Relaxed surfaces of Y2Sc3Rh2 (C2/m)

Miller indices refer to the conventional cell with roughly a = 11.3 Å, b = 3.6 Å, c = 8.3 Å, beta = 117.3°. A slab's termination, or an adsorbate's site, needn't be the most stable one. Unless it was free, the lattice is the bulk crystal's, which may come from another functional.

A (100) slab (12 Rh, 18 Sc and 12 Y atoms), relaxed in PBEsol:
42
Lattice="3.6524 0 0 0 16.7147 0 0 0 30.4466" pbc="T T F"
Sc 0 0.142 7.777
Sc 0 3.145 8.788
Sc 0 11.016 8.933
Rh 1.826 1.195 9.188
Y 1.826 6.255 9.242
Y 1.826 14.268 9.304
Rh 1.826 9.356 9.537
Rh 0 4.837 10.771
Rh 0 13.007 10.885
Y 0 16.68 11.127
Y 0 8.366 11.29
Sc 1.826 2.906 11.36
Sc 1.826 11.216 11.488
Sc 1.826 5.832 12.626
Sc 1.826 14.202 12.675
Sc 1.826 0.489 13.927
Sc 1.826 8.858 13.968
Y 0 3.359 14.243
Rh 0 6.948 14.326
Y 0 11.743 14.308
Rh 0 15.319 14.371
Rh 1.826 2.148 16.075
Y 1.826 5.724 16.139
Rh 1.826 10.519 16.121
Y 1.826 14.109 16.204
Sc 0 0.264 16.519
Sc 0 8.61 16.479
Sc 0 3.266 17.772
Sc 0 11.636 17.821
Sc 0 6.251 18.959
Sc 0 14.561 19.086
Y 1.826 9.102 19.157
Y 1.826 0.787 19.32
Rh 1.826 4.46 19.562
Rh 1.826 12.63 19.675
Rh 0 8.111 20.91
Y 0 3.199 21.143
Y 0 11.212 21.205
Rh 0 16.272 21.259
Sc 1.826 6.452 21.513
Sc 1.826 14.322 21.658
Sc 1.826 0.61 22.67

A (100) slab (6 Rh, 9 Sc and 6 Y atoms), relaxed in PBEsol with the first 7 atoms held:
21
Lattice="3.6524 0 0 0 8.3573 0 0 0 29.2234" pbc="T T F"
Sc 1.826 5.823 12.699
Sc 1.826 0.476 13.922
Y 0 3.369 14.271
Rh 0 6.959 14.371
Rh 1.826 2.151 16.075
Y 1.826 5.741 16.176
Sc 0 0.276 16.525
Sc 0 0.081 7.742
Sc 0 3.034 8.829
Rh 1.826 1.111 9.164
Y 1.826 6.03 9.379
Rh 0 4.654 10.925
Y 0 8.309 11.156
Sc 1.826 2.822 11.435
Sc 0 3.269 17.8
Sc 0 6.224 19.038
Y 1.826 0.778 19.242
Rh 1.826 4.375 19.677
Rh 0 8.081 20.968
Y 0 3.086 21.189
Sc 1.826 6.412 21.562

A (20-1) slab (6 Rh, 9 Sc and 6 Y atoms), relaxed in PBEsol with the first 7 atoms held:
21
Lattice="3.6524 0 0 1.8262 7.7067 0 0 0 30.0936" pbc="T T F"
Y 1.826 3.609 13.125
Y 3.652 0.569 13.24
Sc 3.652 5.862 14.871
Rh 1.826 0.831 15.401
Sc 3.652 2.785 15.92
Rh 1.826 4.74 16.439
Sc 1.826 7.415 16.969
Y 3.652 2.172 7.774
Y 3.652 6.84 7.848
Sc 1.826 4.37 9.413
Rh 1.826 7.05 9.863
Sc 1.826 1.345 10.395
Rh 3.652 3.274 10.95
Sc 3.652 5.977 11.489
Y 3.652 4.956 18.679
Y 1.826 1.993 18.765
Sc 1.826 7.28 20.188
Rh 3.652 2.241 20.988
Rh 3.652 6.082 21.421
Sc 1.826 4.204 21.611
Sc 1.826 0.94 22.304

A (001) slab (4 Rh, 6 Sc and 4 Y atoms), relaxed in PBEsol:
14
Lattice="3.6524 0 0 -1.8262 5.6495 0 0 0 29.2487" pbc="T T F"
Sc 0 0.349 7.806
Rh 1.826 1.118 9.343
Y 0 3.397 9.304
Sc 1.826 5.618 10.968
Y 1.826 2.478 12.264
Rh 0 4.621 12.68
Sc 0 0.271 14.175
Sc 0 3.479 15.074
Rh 1.826 4.778 16.569
Y 1.826 1.272 16.985
Sc 0 3.781 18.28
Y 0 0.353 19.945
Rh 1.826 2.632 19.906
Sc 0 3.401 21.443

A (101) slab (10 Rh, 15 Sc and 10 Y atoms), relaxed in PBEsol:
35
Lattice="3.6524 0 0 0 16.8002 0 0 0 26.3296" pbc="T T F"
Sc 1.826 0.176 7.908
Rh 0 11.707 7.862
Y 1.826 3.663 8.01
Sc 0 6.644 8.201
Y 1.826 9.705 8.354
Sc 1.826 13.421 8.382
Rh 0 1.745 8.861
Rh 1.826 6.548 9.947
Sc 0 11.743 10.375
Y 0 15.557 10.38
Sc 1.826 1.615 10.804
Sc 0 8.399 10.842
Y 0 4.452 10.902
Rh 1.826 13.551 11.172
Rh 0 1.523 12.835
Sc 1.826 6.613 12.774
Y 1.826 10.483 12.916
Sc 0 13.359 13.165
Y 1.826 16.234 13.413
Rh 0 8.394 13.494
Sc 1.826 3.304 13.555
Rh 1.826 13.166 15.157
Y 0 5.465 15.427
Sc 0 1.518 15.488
Sc 1.826 8.302 15.525
Y 0 11.16 15.95
Sc 0 14.975 15.955
Rh 1.826 3.369 16.383
Rh 0 8.172 17.468
Sc 1.826 13.296 17.947
Y 1.826 0.212 17.976
Sc 0 3.273 18.128
Y 1.826 6.254 18.319
Sc 1.826 9.741 18.422
Rh 0 15.011 18.467
